Relaxed crystal structures

NdCrOS2 (C2/m), relaxed in r2SCAN:
{"group": "C2/m", "cell": {"a": 11.519, "b": 3.694, "c": 7.926, "beta": 89.95}, "sites": [["Nd", "4i", 0.2345, 0, 0.707], ["Cr", "2a", 0, 0, 0], ["Cr", "2d", 0, 0.5, 0.5], ["O", "4i", 0.335, 0, 0.4401], ["S", "4i", 0.0438, 0, 0.3018], ["S", "4i", 0.3645, 0, 0.0296]]}

NdCrB4 (Cmmm), relaxed in r2SCAN:
{"group": "Cmmm", "cell": {"a": 7.428, "b": 9.566, "c": 3.562}, "sites": [["Nd", "4i", 0, 0.3034, 0], ["Cr", "4g", 0.1648, 0, 0], ["B", "4h", 0.3668, 0, 0.5], ["B", "4j", 0, 0.0893, 0.5], ["B", "8q", 0.2206, 0.1541, 0.5]]}

Nd3MoCr2B12 (C2/m), relaxed in r2SCAN:
{"group": "C2/m", "cell": {"a": 7.455, "b": 9.592, "c": 10.838, "beta": 89.99}, "sites": [["Nd", "4g", 0, 0.3031, 0], ["Nd", "8j", -0.0006, 0.3024, 0.3323], ["Cr", "4i", 0.1656, 0, 0.0011], ["Cr", "4i", 0.1649, 0, 0.3312], ["Mo", "4i", 0.8368, 0, 0.3323], ["B", "4i", 0.3673, 0, 0.1648], ["B", "4i", 0.6315, 0, 0.1632], ["B", "8j", 0.0017, 0.0896, 0.1636], ["B", "8j", 0.2216, 0.1538, 0.1648], ["B", "8j", 0.7795, 0.1554, 0.1638], ["B", "4i", 0.3687, 0, 0.4985], ["B", "4h", 0, 0.09, 0.5], ["B", "8j", 0.2217, 0.1552, 0.4992]]}

NdZrCrB6 (Pbam), relaxed in r2SCAN:
{"group": "Pbam", "cell": {"a": 9.123, "b": 11.569, "c": 3.551}, "sites": [["Nd", "4g", 0.823, 0.0848, 0], ["Zr", "4g", 0.445, 0.1287, 0], ["Cr", "4g", 0.1428, 0.1834, 0], ["B", "4h", 0.0563, 0.0708, 0.5], ["B", "4h", 0.2529, 0.0851, 0.5], ["B", "4h", 0.295, 0.2348, 0.5], ["B", "4h", 0.1299, 0.3157, 0.5], ["B", "4h", 0.4841, 0.2854, 0.5], ["B", "4h", 0.0976, 0.4741, 0.5]]}

NdCrGeO5 (Pbam), relaxed in r2SCAN:
{"group": "Pbam", "cell": {"a": 7.544, "b": 8.565, "c": 5.743}, "sites": [["Nd", "4g", 0.1443, 0.1747, 0], ["Cr", "4f", 0, 0.5, 0.2571], ["Ge", "4h", 0.3867, 0.3577, 0.5], ["O", "4e", 0, 0, 0.2916], ["O", "4g", 0.1614, 0.4491, 0], ["O", "4h", 0.1665, 0.4264, 0.5], ["O", "8i", 0.3997, 0.2173, 0.2594]]}

NdCrBeB3 (Cmmm), relaxed in r2SCAN:
{"group": "Cmmm", "cell": {"a": 7.808, "b": 9.813, "c": 3.581}, "sites": [["Nd", "4i", 0, 0.2996, 0], ["Cr", "4g", 0.1574, 0, 0], ["Be", "4h", 0.3549, 0, 0.5], ["B", "4j", 0, 0.0924, 0.5], ["B", "8q", 0.2125, 0.1612, 0.5]]}

NdCrB4 (Pbam), relaxed in PBEsol:
{"group": "Pbam", "cell": {"a": 6.006, "b": 11.617, "c": 3.499}, "sites": [["Nd", "4g", 0.1226, 0.1511, 0], ["Cr", "4g", 0.1206, 0.421, 0], ["B", "4h", 0.2758, 0.3177, 0.5], ["B", "4h", 0.3585, 0.4668, 0.5], ["B", "4h", 0.3886, 0.0455, 0.5], ["B", "4h", 0.4753, 0.1888, 0.5]]}

NdScCr2B8 (Amm2), relaxed in r2SCAN:
{"group": "Amm2", "cell": {"a": 3.444, "b": 7.289, "c": 9.366}, "sites": [["Nd", "2a", 0, 0, 0.305], ["Sc", "2a", 0, 0, 0.6997], ["Cr", "4d", 0, 0.1668, 1.0008], ["B", "4e", 0.5, 0.3737, 0.0071], ["B", "2b", 0.5, 0, 0.0887], ["B", "2b", 0.5, 0, 0.9063], ["B", "4e", 0.5, 0.2271, 0.1572], ["B", "4e", 0.5, 0.2185, 0.8434]]}

NdCr(BO3)2 (R-3), relaxed in r2SCAN:
{"group": "R-3", "cell": {"a": 4.836, "c": 15.941}, "sites": [["Nd", "3a", 0, 0, 0], ["Cr", "3b", 0, 0, 0.5], ["B", "6c", 0, 0, 0.2368], ["O", "18f", 0.2586, -0.0455, 0.2406]]}

NdCrOSe2 (C2/m), relaxed in r2SCAN:
{"group": "C2/m", "cell": {"a": 11.726, "b": 3.841, "c": 8.253, "beta": 89.63}, "sites": [["Nd", "4i", 0.2291, 0, 0.6948], ["Cr", "2a", 0, 0, 0], ["Cr", "2d", 0, 0.5, 0.5], ["O", "4i", 0.3354, 0, 0.4426], ["Se", "4i", 0.0469, 0, 0.301], ["Se", "4i", 0.3597, 0, 0.0293]]}

NdCrOSeS (C2/m), relaxed in r2SCAN:
{"group": "C2/m", "cell": {"a": 11.608, "b": 3.74, "c": 8.144, "beta": 89.24}, "sites": [["Nd", "4i", 0.23, 0, 0.7044], ["Cr", "2a", 0, 0, 0], ["Cr", "2d", 0, 0.5, 0.5], ["O", "4i", 0.3354, 0, 0.4404], ["Se", "4i", 0.0489, 0, 0.2988], ["S", "4i", 0.3641, 0, 0.0307]]}

NdCrMnB6 (Imm2), relaxed in r2SCAN:
{"group": "Imm2", "cell": {"a": 3.112, "b": 6.576, "c": 8.303}, "sites": [["Nd", "2a", 0, 0, 0], ["Cr", "2b", 0, 0.5, 0.8425], ["Mn", "2b", 0, 0.5, 0.1534], ["B", "4d", 0, 0.1378, 0.5], ["B", "4d", 0, 0.2337, 0.3021], ["B", "4d", 0, 0.2346, 0.6972]]}

Nd3WCr2B12 (Cmmm), relaxed in r2SCAN:
{"group": "Cmmm", "cell": {"a": 7.463, "b": 9.607, "c": 10.813}, "sites": [["Nd", "4i", 0, 0.3007, 0], ["Nd", "8n", 0, 0.3028, 0.3352], ["W", "4g", 0.1672, 0, 0], ["Cr", "8o", 0.1659, 0, 0.3362], ["B", "8o", 0.3689, 0, 0.1717], ["B", "8n", 0, 0.0898, 0.172], ["B", "16r", 0.2213, 0.1549, 0.1704], ["B", "4h", 0.3669, 0, 0.5], ["B", "4j", 0, 0.0892, 0.5], ["B", "8q", 0.2203, 0.154, 0.5]]}
